Relaxed structures: Fm-3m Ag(111) on R-3m Bi2Te2S(0001)

9 cells of Ag(111) on 4 of Bi2Te2S(0001), with [01-1] along [1-210]; the film is strained by −1.6% and −1.6% in the plane and +1.4% along its normal. The learned potential PET-MAD placed the film on the substrate, for up to three pairs of terminations. DFT then relaxed up to 6 Å on each side of the interface, with the rest of the substrate held and the rest of the film rigid, and the same atoms of each slab alone.

The interface (Ag45Bi24S12Te24), relaxed in r2SCAN+rVV10:
105
Lattice="8.5184 0 0 -4.2592 7.3771 0 0 0 53.76" pbc="T T F"
Te 0.006 0.003 7.078
Te 4.265 0.003 7.078
Te -2.124 3.692 7.078
Te 2.136 3.692 7.078
Bi 2.135 1.235 8.85
Bi 6.394 1.235 8.85
Bi 0.005 4.924 8.85
Bi 4.264 4.924 8.85
S 0.005 2.462 10.592
S 4.264 2.462 10.592
S -2.125 6.15 10.592
S 2.134 6.15 10.592
Bi 0 0 12.316
Bi 4.259 0 12.316
Bi -2.13 3.689 12.316
Bi 2.13 3.689 12.316
Te 2.13 1.23 14.093
Te 6.389 1.23 14.093
Te 0 4.918 14.093
Te 4.259 4.918 14.093
Te 0 2.459 17.273
Te 4.259 2.459 17.273
Te -2.13 6.148 17.273
Te 2.13 6.148 17.273
Bi 0 0 19.05
Bi 4.259 0 19.05
Bi -2.13 3.689 19.05
Bi 2.13 3.689 19.05
S 2.13 1.23 20.78
S 6.389 1.23 20.78
S 0 4.918 20.78
S 4.259 4.918 20.78
Bi 0 2.459 22.51
Bi 4.259 2.459 22.51
Bi -2.13 6.148 22.51
Bi 2.13 6.148 22.51
Te 0 0 24.287
Te 4.259 0 24.287
Te -2.13 3.689 24.287
Te 2.13 3.689 24.287
Te 2.13 1.23 27.466
Te 6.389 1.23 27.466
Te 0 4.918 27.466
Te 4.259 4.918 27.466
Bi 0 2.459 29.244
Bi 4.259 2.459 29.244
Bi -2.13 6.148 29.244
Bi 2.13 6.148 29.244
S 8.512 0.004 30.991
S -2.123 3.689 30.985
S 2.115 3.692 30.99
S -0.006 7.371 30.955
Bi 2.137 1.217 32.67
Bi 6.371 1.217 32.674
Bi -0.006 4.929 32.662
Bi 4.257 4.918 32.74
Te -0.012 2.46 34.43
Te 2.112 6.147 34.549
Te 4.243 2.459 34.552
Te -2.138 6.153 34.553
Ag -0.087 2.383 37.24
Ag 2.746 2.385 37.21
Ag 5.6 2.382 37.216
Ag -1.506 4.834 37.211
Ag 1.332 4.837 37.21
Ag 4.173 4.839 37.225
Ag -2.934 7.305 37.214
Ag -0.09 7.301 37.216
Ag 2.757 7.305 37.218
Ag -0.083 0.736 39.587
Ag 2.755 0.741 39.581
Ag 5.596 0.739 39.585
Ag -1.506 3.201 39.587
Ag 1.341 3.202 39.586
Ag 4.175 3.199 39.599
Ag -2.924 5.657 39.596
Ag -0.082 5.657 39.583
Ag 2.758 5.656 39.599
Ag 1.37 1.54 41.954
Ag 4.209 1.54 41.954
Ag 7.049 1.54 41.954
Ag -0.05 3.999 41.954
Ag 2.79 3.999 41.954
Ag 5.629 3.999 41.954
Ag -1.47 6.458 41.954
Ag 1.37 6.458 41.954
Ag 4.209 6.458 41.954
Ag -0.045 2.358 44.337
Ag 2.794 2.358 44.337
Ag 5.634 2.358 44.337
Ag -1.465 4.817 44.337
Ag 1.375 4.817 44.337
Ag 4.214 4.817 44.337
Ag -2.885 7.276 44.337
Ag -0.045 7.276 44.337
Ag 2.794 7.276 44.337
Ag -0.047 0.72 46.732
Ag 2.792 0.72 46.732
Ag 5.631 0.72 46.732
Ag -1.467 3.179 46.732
Ag 1.372 3.179 46.732
Ag 4.212 3.179 46.732
Ag -2.887 5.638 46.732
Ag -0.047 5.638 46.732
Ag 2.792 5.638 46.732

The strained slab of Fm-3m Ag(111) alone (Ag45), relaxed in r2SCAN+rVV10:
45
Lattice="8.5184 0 0 -4.2592 7.3771 0 0 0 23.04" pbc="T T F"
Ag -0.089 2.369 6.739
Ag 2.751 2.371 6.741
Ag 5.591 2.37 6.742
Ag -1.506 4.83 6.741
Ag 1.332 4.829 6.749
Ag 4.172 4.828 6.744
Ag -2.927 7.287 6.742
Ag -0.087 7.289 6.744
Ag 2.753 7.288 6.74
Ag -0.085 0.736 9.141
Ag 2.753 0.737 9.143
Ag 5.593 0.735 9.145
Ag -1.505 3.193 9.141
Ag 1.334 3.196 9.142
Ag 4.174 3.193 9.143
Ag -2.925 5.653 9.144
Ag -0.086 5.655 9.145
Ag 2.756 5.655 9.143
Ag 1.333 1.558 11.522
Ag 4.172 1.558 11.522
Ag 7.012 1.558 11.522
Ag -0.087 4.017 11.522
Ag 2.753 4.017 11.522
Ag 5.592 4.017 11.522
Ag -1.507 6.476 11.522
Ag 1.333 6.476 11.522
Ag 4.172 6.476 11.522
Ag -0.082 2.376 13.905
Ag 2.757 2.376 13.905
Ag 5.597 2.376 13.905
Ag -1.502 4.835 13.905
Ag 1.338 4.835 13.905
Ag 4.177 4.835 13.905
Ag -2.921 7.294 13.905
Ag -0.082 7.294 13.905
Ag 2.757 7.294 13.905
Ag -0.085 0.738 16.3
Ag 2.755 0.738 16.3
Ag 5.594 0.738 16.3
Ag -1.504 3.197 16.3
Ag 1.335 3.197 16.3
Ag 4.175 3.197 16.3
Ag -2.924 5.657 16.3
Ag -0.085 5.657 16.3
Ag 2.755 5.657 16.3
